Relaxed structures: CaSb2F12

Sheets with different numbers of (001) layers were taken from layered CaSb2F12, stacked as in the bulk. Indices refer to the conventional cell of the ordered crystal (C2). Each sheet stands free in vacuum, and its atoms and in-plane lattice relaxed.

CaSb2F12 (C2), relaxed in r2SCAN+D4:
{"group": "C2", "cell": {"a": 5.156, "b": 8.875, "c": 9.646, "beta": 100.8}, "sites": [["Ca", "2b", 0, 0.9943, 0.5], ["F", "4c", 0.0939, 0.8064, 0.3586], ["F", "4c", 0.0988, 0.5159, 0.3584], ["F", "4c", 0.1619, 0.1589, 0.3586], ["F", "4c", 0.1847, 0.6605, 0.1293], ["F", "4c", 0.2153, 0.0033, 0.1286], ["F", "4c", 0.2154, 0.3176, 0.1287], ["Sb", "4c", 0.0956, 0.6604, 0.7744]]}

A sheet of CaSb2F12 (C2), 1 layer, relaxed in r2SCAN+D3(BJ):
15
Lattice="5.1373 -0.0159 0 -2.5549 4.4569 0 0 0 20.1613" pbc="T T F"
F 0.823 1.594 6.549
F -1.579 2.991 6.549
F 0.832 4.372 6.549
Sb 0.025 2.986 7.477
F -0.712 1.689 8.737
F 1.517 2.996 8.737
F -0.729 4.272 8.737
Ca 0.016 0.02 10.081
F 0.754 1.685 11.425
F -1.466 3.005 11.425
F 0.788 4.268 11.425
Sb 0.025 2.986 12.684
F -0.781 1.599 13.612
F 1.629 2.981 13.612
F -0.772 4.377 13.612

A sheet of CaSb2F12 (C2), 1 layer, relaxed in rVV10:
15
Lattice="5.1703 -0.0161 0 -2.5714 4.4855 0 0 0 20.1613" pbc="T T F"
F 0.83 1.582 6.494
F -1.609 3.019 6.493
F 0.855 4.413 6.493
Sb 0.025 3.005 7.441
F -0.741 1.69 8.73
F 1.547 2.999 8.729
F -0.731 4.326 8.729
Ca 0.016 0.02 10.081
F 0.784 1.685 11.432
F -1.497 3.008 11.432
F 0.789 4.321 11.432
Sb 0.025 3.005 12.72
F -0.788 1.588 13.668
F 1.66 3.009 13.668
F -0.795 4.418 13.668

A sheet of CaSb2F12 (C2), 1 layer, relaxed in r2SCAN+D4:
15
Lattice="5.1437 -0.0159 0 -2.5581 4.4625 0 0 0 20.1613" pbc="T T F"
F 0.825 1.599 6.551
F -1.579 2.992 6.551
F 0.83 4.377 6.551
Sb 0.025 2.989 7.479
F -0.709 1.691 8.738
F 1.517 3.002 8.738
F -0.732 4.275 8.738
Ca 0.016 0.02 10.081
F 0.752 1.687 11.423
F -1.466 3.011 11.423
F 0.79 4.27 11.423
Sb 0.025 2.989 12.682
F -0.783 1.604 13.61
F 1.629 2.982 13.61
F -0.771 4.382 13.61

A sheet of CaSb2F12 (C2), 2 layers, relaxed in r2SCAN+D3(BJ):
30
Lattice="5.1213 -0.0082 0 -2.5403 4.4469 0 0 0 29.735" pbc="T T F"
F 0.827 1.587 6.572
F -1.572 2.987 6.571
F 0.84 4.366 6.575
Sb 0.031 2.979 7.502
F -0.711 1.684 8.76
F 1.521 2.985 8.763
F -0.721 4.266 8.762
Ca 0.011 0.017 10.111
F 0.755 1.676 11.458
F -1.465 2.987 11.457
F 0.782 4.26 11.455
Sb 0.025 2.977 12.718
F -0.786 1.578 13.633
F 1.633 2.972 13.637
F -0.781 4.369 13.636
F 5.038 0.012 16.098
F 2.63 1.419 16.099
F -0.069 2.811 16.102
Sb 4.238 1.406 17.017
F 3.497 0.115 18.28
F 0.608 1.424 18.277
F 3.492 2.697 18.278
Ca 1.682 2.891 19.624
F 4.971 0.103 20.971
F 2.749 1.417 20.973
F -0.123 2.694 20.975
Sb 4.239 1.4 22.233
F 3.434 0.011 23.16
F 0.722 1.405 23.163
F 3.44 2.79 23.164

A sheet of CaSb2F12 (C2), 2 layers, relaxed in rVV10:
30
Lattice="5.1568 -0.0081 0 -2.5578 4.4777 0 0 0 29.735" pbc="T T F"
F 0.834 1.58 6.481
F -1.602 3.02 6.481
F 0.863 4.411 6.483
Sb 0.032 3.003 7.43
F -0.739 1.689 8.717
F 1.552 2.994 8.72
F -0.722 4.324 8.72
Ca 0.012 0.02 10.072
F 0.787 1.681 11.423
F -1.493 2.996 11.423
F 0.787 4.319 11.424
Sb 0.028 2.999 12.713
F -0.792 1.565 13.64
F 1.666 2.999 13.651
F -0.802 4.41 13.654
F 2.631 1.437 16.081
F -0.049 2.844 16.095
F 2.52 4.468 16.084
Sb 4.267 1.413 17.022
F 3.496 0.101 18.311
F 0.631 1.414 18.312
F 3.518 2.737 18.312
Ca 1.692 2.909 19.663
F 5.026 0.091 21.015
F 2.745 1.409 21.015
F -0.13 2.736 21.018
Sb 4.266 1.409 22.305
F 0.742 1.423 23.254
F 3.443 2.819 23.254
F 0.896 4.467 23.252

A sheet of CaSb2F12 (C2), 2 layers, relaxed in r2SCAN+D4:
30
Lattice="5.1314 -0.0081 0 -2.5452 4.4556 0 0 0 29.735" pbc="T T F"
F 0.83 1.594 6.579
F -1.572 2.989 6.578
F 0.837 4.373 6.582
Sb 0.031 2.985 7.508
F -0.707 1.687 8.766
F 1.521 2.995 8.769
F -0.725 4.27 8.768
Ca 0.011 0.016 10.114
F 0.751 1.679 11.46
F -1.466 2.996 11.458
F 0.786 4.263 11.456
Sb 0.025 2.982 12.718
F -0.789 1.584 13.633
F 1.632 2.973 13.638
F -0.779 4.375 13.636
F 5.049 0.017 16.097
F 2.638 1.42 16.099
F -0.072 2.817 16.102
Sb 4.247 1.41 17.017
F 3.51 0.115 18.279
F 0.607 1.431 18.275
F 3.497 2.698 18.277
Ca 1.686 2.897 19.621
F 4.976 0.104 20.966
F 2.757 1.425 20.967
F -0.121 2.695 20.969
Sb 4.248 1.404 22.227
F 3.44 0.016 23.153
F 0.72 1.405 23.156
F 3.45 2.795 23.157
